Relaxed point defects in Mg2NiRh (Fm-3m)

Each is one defect in a periodic cell, named by the atoms that it adds and removes. Nearby atoms may have rearranged, and its site needn't be the most stable one. Unless it was free, the lattice is the bulk crystal's, which may come from another functional.

One Mg vacancy (Mg31Ni16Rh16, net moment 2.2 μB), relaxed in r2SCAN:
63
Lattice="-6.0988 6.0988 -6.0988 6.0988 6.0988 -6.0988 6.0988 -6.0988 -6.0988" pbc="T T T"
Ni 3.067 6.117 -15.253
Ni 6.086 3.053 -15.234
Mg 4.552 1.528 -13.7
Mg 7.634 1.529 -13.712
Mg 1.534 4.569 -13.716
Mg 4.562 4.578 -13.711
Mg 1.521 7.613 -13.712
Rh 9.159 0.019 -12.179
Rh 0.053 2.996 -12.212
Rh 6.105 3.055 -12.205
Ni 0.006 6.081 -12.179
Rh 3.031 6.088 -12.179
Ni 0.069 0.079 -12.118
Rh 2.99 0.059 -12.139
Ni 2.97 2.98 -12.118
Mg 4.552 -1.503 -10.67
Mg 7.634 -1.515 -10.669
Ni 1.52 1.53 -10.668
Mg 4.6 1.517 -10.681
Mg 7.619 1.524 -10.674
Mg -1.514 4.563 -10.671
Mg 4.568 4.569 -10.683
Mg 1.526 7.628 -10.674
Mg 4.564 7.613 -10.669
Mg 1.532 10.647 -10.681
Mg -1.46 1.571 -10.626
Mg 1.478 4.509 -10.626
Rh 0.053 -0.015 -9.201
Ni 2.97 0.079 -9.217
Rh 3.064 2.996 -9.201
Ni -3.033 6.082 -9.152
Ni 3.031 6.081 -9.154
Rh 6.093 6.091 -9.154
Rh -3.042 9.154 -9.154
Ni 6.086 -3.036 -9.144
Rh 6.105 -0.007 -9.142
Ni 6.095 3.062 -9.135
Rh 9.096 3.056 -9.142
Rh -0.007 6.151 -9.142
Mg 1.478 1.571 -7.688
Mg 1.534 -1.518 -7.629
Mg 4.562 -1.513 -7.62
Mg -1.514 1.526 -7.634
Mg 4.568 1.515 -7.629
Mg -4.577 4.596 -7.601
Mg -1.52 4.569 -7.628
Mg 1.523 4.563 -7.634
Mg 4.571 4.586 -7.612
Mg 4.58 7.614 -7.617
Ni 3.067 -3.055 -6.08
Ni 0.006 0.019 -6.116
Rh 3.031 0.019 -6.109
Ni -3.033 3.045 -6.115
Ni 3.031 3.044 -6.116
Rh 6.093 3.043 -6.106
Ni 0.004 6.082 -6.115
Rh -0.007 3.056 -6.047
Mg 1.521 -1.515 -4.584
Mg 1.526 1.524 -4.569
Mg 4.564 1.529 -4.584
Mg 4.58 4.581 -4.584
Rh -3.042 3.043 -3.044
Mg 1.532 1.517 -1.551

One Ni vacancy (Mg32Ni15Rh16), relaxed in r2SCAN:
63
Lattice="-6.0988 6.0988 -6.0988 6.0988 6.0988 -6.0988 6.0988 -6.0988 -6.0988" pbc="T T T"
Mg 4.566 4.566 -13.717
Ni 3.031 3.031 -12.198
Rh 6.099 3.049 -12.198
Rh 3.049 6.099 -12.198
Mg 1.507 1.507 -10.691
Mg 4.58 1.533 -10.665
Mg 7.618 1.533 -10.665
Mg 1.533 4.58 -10.665
Mg 4.566 4.566 -10.679
Mg 1.533 7.618 -10.665
Ni 3.031 0 -9.166
Ni 9.166 0 -9.166
Ni 0 3.031 -9.166
Ni 0 9.166 -9.166
Rh 0 0 -9.096
Rh 6.099 0 -9.148
Rh 3.049 3.049 -9.148
Ni 6.099 3.068 -9.13
Rh 0 6.099 -9.148
Ni 3.068 6.099 -9.13
Mg 1.533 -1.533 -7.618
Mg 4.566 -1.519 -7.632
Mg 7.632 -1.519 -7.632
Mg -1.533 1.533 -7.618
Mg 1.533 1.533 -7.618
Mg 4.566 1.519 -7.632
Mg 7.632 1.519 -7.632
Mg -1.519 4.566 -7.632
Mg 1.519 4.566 -7.632
Mg 4.592 4.592 -7.605
Mg -1.519 7.632 -7.632
Mg 1.519 7.632 -7.632
Ni 3.068 -3.068 -6.099
Rh 6.099 -2.997 -6.099
Ni 0 0 -6.099
Rh 3.049 0 -6.099
Ni 6.099 0 -6.099
Rh 0 3.049 -6.099
Rh 6.099 2.997 -6.099
Ni -3.068 3.068 -6.099
Ni 3.068 3.068 -6.099
Rh -2.997 6.099 -6.099
Ni 0 6.099 -6.099
Rh 2.997 6.099 -6.099
Mg 4.592 -4.592 -4.592
Mg 1.533 -1.533 -4.58
Mg 4.566 -1.519 -4.566
Mg -1.533 1.533 -4.58
Mg 1.533 1.533 -4.58
Mg 4.566 1.519 -4.566
Mg -4.592 4.592 -4.592
Mg -1.519 4.566 -4.566
Mg 1.519 4.566 -4.566
Mg 4.592 4.592 -4.592
Rh 0 0 -3.102
Rh 3.049 -3.049 -3.049
Ni 3.031 0 -3.031
Rh -3.049 3.049 -3.049
Ni 0 3.031 -3.031
Rh 3.049 3.049 -3.049
Mg 1.507 -1.507 -1.507
Mg -1.507 1.507 -1.507
Mg 1.507 1.507 -1.507

One Rh vacancy (Mg32Ni16Rh15), relaxed in r2SCAN:
63
Lattice="-6.0988 6.0988 -6.0988 6.0988 6.0988 -6.0988 6.0988 -6.0988 -6.0988" pbc="T T T"
Mg 4.583 4.583 -16.764
Mg 7.615 1.532 -13.714
Mg 4.583 4.583 -13.73
Mg 7.615 4.567 -13.714
Mg 1.532 7.615 -13.714
Mg 4.567 7.615 -13.714
Ni 3.049 3.049 -12.257
Rh 3.049 0.024 -12.173
Rh 0.024 3.049 -12.173
Rh 6.074 3.049 -12.173
Rh 3.049 6.074 -12.173
Mg 7.615 -1.516 -10.666
Mg 1.545 1.545 -10.653
Mg 4.554 1.545 -10.653
Mg 7.631 1.516 -10.682
Mg 10.666 1.516 -10.682
Mg 1.545 4.554 -10.653
Mg 4.554 4.554 -10.653
Mg -1.516 7.615 -10.666
Mg 1.516 7.631 -10.682
Mg 1.516 10.666 -10.682
Ni 3.049 -0.06 -9.148
Rh 0.024 0.024 -9.148
Rh 6.074 0.024 -9.148
Ni 9.148 0 -9.148
Ni -0.06 3.049 -9.148
Ni 6.159 3.049 -9.148
Rh 0.024 6.074 -9.148
Rh 6.074 6.074 -9.148
Ni 3.049 6.159 -9.148
Ni 0 9.148 -9.148
Mg 4.583 -4.567 -7.615
Mg 4.583 -1.532 -7.615
Mg 7.615 -1.516 -7.631
Mg 1.545 1.545 -7.643
Mg 4.554 1.545 -7.643
Mg -4.567 4.583 -7.615
Mg -1.532 4.583 -7.615
Mg 1.545 4.554 -7.643
Mg 4.554 4.554 -7.643
Mg -1.516 7.615 -7.631
Ni 3.049 -3.049 -6.099
Ni 0 0 -6.099
Rh 3.049 0.024 -6.123
Ni 6.099 0 -6.099
Ni -3.049 3.049 -6.099
Rh 0.024 3.049 -6.123
Rh 6.074 3.049 -6.123
Ni 0 6.099 -6.099
Rh 3.049 6.074 -6.123
Ni 3.049 3.049 -6.039
Mg 1.532 -1.516 -4.583
Mg 4.567 -1.516 -4.583
Mg -1.516 1.532 -4.583
Mg 1.516 1.516 -4.567
Mg -1.516 4.567 -4.583
Rh 3.049 -3.049 -3.049
Ni 3.049 0 -3.049
Rh -3.049 3.049 -3.049
Ni 0 3.049 -3.049
Rh 3.049 3.049 -3.049
Mg 1.516 1.516 -1.532
Ni 0 0 0
